Relaxed structures from a DFT study of these cases:
- interstitial B in RhSi (Pnma)
- B on Si's site in RhSi (Pnma)
- off-center B on Rh's site in RhSi (Pnma)

They can include metastable forms and reference structures, such as a clean host or a free molecule. Learned potentials proposed many of the starting structures, and made any amorphous part.

A periodic cell (BRh95Si96), relaxed in r2SCAN:
192
Lattice="-11.0899 9.2842 0 11.0899 9.2842 0 0 -9.2842 -12.7443" pbc="T T T"
Si 1.737 -6.99 -12.387
Si -3.786 -3.864 -12.388
Si 1.751 -3.891 -12.37
Si -9.362 -0.782 -12.397
Si -3.787 -0.774 -12.384
Si 1.755 -0.772 -12.355
Si 7.273 -0.786 -12.375
Si -3.797 2.312 -12.387
Si 1.755 2.339 -12.373
Si 7.293 2.331 -12.381
Si -3.805 5.396 -12.363
Si 1.736 5.429 -12.386
Rh 0.01 -5.439 -11.462
Rh 0.016 -2.334 -11.46
Rh 0.016 0.788 -11.453
Rh 5.548 0.8 -11.453
Rh -0.005 6.966 -11.465
Rh -0.004 10.041 -11.473
Rh -5.532 -2.315 -11.442
Rh 5.548 -2.347 -11.447
Rh -5.536 0.753 -11.445
Rh -5.539 3.825 -11.44
Rh 0.011 3.877 -11.448
Rh 5.554 3.906 -11.436
Rh -2.76 -5.425 -10.866
Rh -2.754 -2.325 -10.864
Rh -8.312 0.75 -10.85
Rh -2.757 0.781 -10.861
Rh 8.32 0.771 -10.88
Rh -2.771 6.959 -10.866
Rh 2.781 -5.457 -10.847
Rh 2.784 -2.341 -10.845
Rh 2.784 0.795 -10.843
Rh -2.762 3.853 -10.85
Rh 2.782 3.898 -10.842
Rh 2.778 6.973 -10.848
Si -1.006 -3.881 -9.931
Si -6.563 -0.782 -9.902
Si -0.992 -0.779 -9.942
Si 4.527 -0.772 -9.937
Si -6.564 2.292 -9.905
Si -1.009 2.323 -9.919
Si 4.526 2.343 -9.919
Si 10.069 2.309 -9.93
Si -6.561 5.39 -9.923
Si -1.022 5.419 -9.922
Si 4.527 5.432 -9.897
Si -1.025 8.508 -9.927
Si 1.024 -5.438 -9.198
Si -4.506 -2.332 -9.187
Si 1.027 -2.337 -9.193
Si -4.512 0.757 -9.188
Si 1.026 0.776 -9.186
Si 6.559 0.781 -9.202
Si -4.528 3.849 -9.184
Si 1.021 3.883 -9.188
Si 6.572 3.884 -9.182
Si -4.533 6.958 -9.195
Si 1.017 6.968 -9.2
Si 1.018 10.047 -9.203
Rh -2.761 -0.773 -8.333
Rh 2.772 -0.777 -8.279
Rh -8.32 2.288 -8.256
Rh -2.78 2.323 -8.27
Rh 2.765 2.344 -8.265
Rh 8.308 2.312 -8.279
Rh -8.316 5.386 -8.274
Rh -2.781 5.42 -8.273
Rh 2.765 5.437 -8.258
Rh 8.326 5.383 -8.302
Rh -2.782 8.517 -8.278
Rh 2.768 8.508 -8.254
Rh 0.008 -3.895 -7.669
Rh 0.006 -0.787 -7.667
Rh 5.539 -0.769 -7.674
Rh -0.006 2.334 -7.66
Rh 5.538 2.335 -7.657
Rh -5.548 5.4 -7.661
Rh -0.009 5.433 -7.66
Rh -0.007 8.511 -7.661
Rh -0.005 11.587 -7.664
Rh -5.543 -0.787 -7.624
Rh -5.549 2.281 -7.626
Rh 5.544 5.437 -7.615
Si -1.731 0.76 -6.781
Si -1.736 -2.359 -6.726
Si 3.791 0.777 -6.749
Si -7.288 3.852 -6.736
Si -1.746 3.877 -6.743
Si 3.799 3.879 -6.729
Si 9.342 3.862 -6.743
Si -7.292 6.956 -6.749
Si -1.749 6.969 -6.739
Si 3.808 6.966 -6.709
Si 3.815 10.041 -6.705
Si -1.747 10.055 -6.738
Si -3.676 -0.986 -6.11
Si 1.768 -0.787 -6.023
Si -3.773 2.33 -6.012
Si 1.754 2.32 -6.006
Si 7.3 2.317 -6.013
Si -9.316 5.407 -6.023
Si -3.785 5.424 -6.006
Si 1.757 5.423 -6
Si 7.35 5.497 -5.97
Si -3.792 8.512 -6.019
Si 1.76 8.507 -5.996
Si 1.758 11.603 -6
Rh 0.006 -2.355 -5.097
Rh -0.005 0.748 -5.094
Rh -5.527 3.869 -5.074
Rh 0.014 3.877 -5.087
Rh 5.561 3.875 -5.068
Rh -5.522 6.974 -5.093
Rh 0.021 6.972 -5.08
Rh -5.536 10.049 -5.089
Rh 0.023 10.062 -5.079
Rh 0.015 13.162 -5.092
Rh 5.652 7.015 -5.016
Rh 5.598 10.013 -4.986
Rh -2.775 0.704 -4.53
Rh 2.771 0.759 -4.484
Rh -8.302 3.873 -4.476
Rh -2.753 3.862 -4.484
Rh 2.78 3.866 -4.474
Rh 8.329 3.869 -4.496
Rh -8.291 6.959 -4.479
Rh -2.751 6.978 -4.481
Rh -2.755 10.05 -4.485
Rh 2.798 10.052 -4.459
Rh 2.8 6.96 -4.448
B 6.983 8.453 -4.018
Si -1.013 -0.837 -3.605
Si -1.006 2.323 -3.573
Si 4.516 2.311 -3.565
Si -6.562 5.429 -3.557
Si -1.011 5.422 -3.554
Si -6.571 8.508 -3.555
Si -1.013 11.611 -3.558
Si -1.082 14.723 -3.601
Si 4.511 5.396 -3.546
Si -1.008 8.516 -3.543
Si 4.477 8.504 -3.48
Si 4.52 11.626 -3.546
Si 0.994 0.751 -2.836
Si 6.568 3.844 -2.841
Si -4.517 3.906 -2.829
Si 1.012 3.858 -2.821
Si -10.083 6.936 -2.847
Si -4.52 6.976 -2.833
Si 1.016 6.961 -2.807
Si -4.525 10.053 -2.835
Si 1.02 10.072 -2.811
Si 1.005 13.173 -2.837
Si 6.544 6.839 -2.723
Si 6.52 10.143 -2.694
Rh 8.224 8.45 -2.065
Rh -2.789 2.329 -1.923
Rh 2.747 2.287 -1.903
Rh -2.781 5.433 -1.905
Rh 2.755 5.385 -1.886
Rh -8.355 8.499 -1.903
Rh -2.785 8.523 -1.899
Rh 2.744 8.513 -1.865
Rh -2.784 11.608 -1.904
Rh 2.758 11.64 -1.891
Rh -2.796 14.667 -1.935
Rh 2.754 14.718 -1.898
Rh -0.067 -0.802 -1.309
Rh -0.029 2.299 -1.307
Rh 5.516 5.325 -1.255
Rh -5.558 5.443 -1.291
Rh -0.012 5.406 -1.29
Rh -5.565 8.513 -1.29
Rh -0.012 8.523 -1.282
Rh -5.562 11.587 -1.295
Rh -0.013 11.628 -1.29
Rh 5.522 11.694 -1.259
Rh -0.03 14.694 -1.295
Rh 5.504 8.483 -1.234
Si 3.77 3.824 -0.353
Si -1.751 3.876 -0.375
Si 3.774 6.937 -0.354
Si -7.301 6.971 -0.357
Si -1.746 6.97 -0.372
Si -7.305 10.04 -0.363
Si 9.312 10.034 -0.406
Si -1.747 10.063 -0.366
Si 3.781 10.08 -0.361
Si -1.746 13.138 -0.353
Si -1.785 16.231 -0.387
Si 3.778 13.19 -0.347
